Relaxed structures: P63/mmc AuSn(0001) on Fm-3m Xe(111)

1 cell of AuSn(0001) on 1 of Xe(111), with [2-1-10] along [10-1]; the film is strained by −0.1% and −0.1% in the plane and +0.4% along its normal. The learned potential PET-MAD placed the film on the substrate, for up to three pairs of terminations. DFT then relaxed up to 6 Å on each side of the interface, with the rest of the substrate held and the rest of the film rigid, and the same atoms of each slab alone.

The strained slab of P63/mmc AuSn(0001) alone (5 Au and 5 Sn atoms), relaxed in r2SCAN+rVV10:
10
Lattice="4.3282 0 0 -2.1641 3.7483 0 0 0 25.6" pbc="T T F"
Au 1.828 1.511 6.65
Sn -0.339 2.833 7.62
Au 1.833 2.584 9.357
Sn -0.328 1.274 10.681
Au 1.872 2.425 12.146
Sn -0.292 3.675 13.548
Au 1.87 2.425 14.955
Sn -0.295 1.176 16.387
Au 1.866 2.426 17.837
Sn -0.299 3.675 19.03

The interface (5 Au, 5 Sn and 6 Xe atoms), relaxed in r2SCAN+rVV10:
16
Lattice="4.3282 0 0 -2.1641 3.7483 0 0 0 48" pbc="T T F"
Xe 2.156 1.24 7.02
Xe -0.012 2.498 10.633
Xe 0 0 14.243
Xe 2.164 1.249 17.777
Xe -0.04 2.472 21.39
Xe 2.088 3.724 25.01
Sn -0.084 2.453 28.504
Au 2.068 1.209 29.675
Sn 2.079 3.701 31.085
Au 2.12 1.177 32.529
Sn -0.037 2.423 33.918
Au 2.127 1.173 35.321
Sn 2.129 3.674 36.761
Au 2.129 1.176 38.124
Sn -0.042 2.416 39.762
Au 2.12 1.163 40.938

The strained slab of P63/mmc AuSn(0001) alone (5 Au and 5 Sn atoms), relaxed in r2SCAN+rVV10:
10
Lattice="4.3282 0 0 -2.1641 3.7483 0 0 0 25.6" pbc="T T F"
Sn -0.094 2.453 6.587
Au 2.056 1.211 7.778
Sn 2.061 3.707 9.2
Au 2.094 1.19 10.638
Sn -0.065 2.437 12.031
Au 2.099 1.187 13.434
Sn 2.101 3.688 14.873
Au 2.102 1.19 16.237
Sn -0.07 2.43 17.875
Au 2.093 1.177 19.051
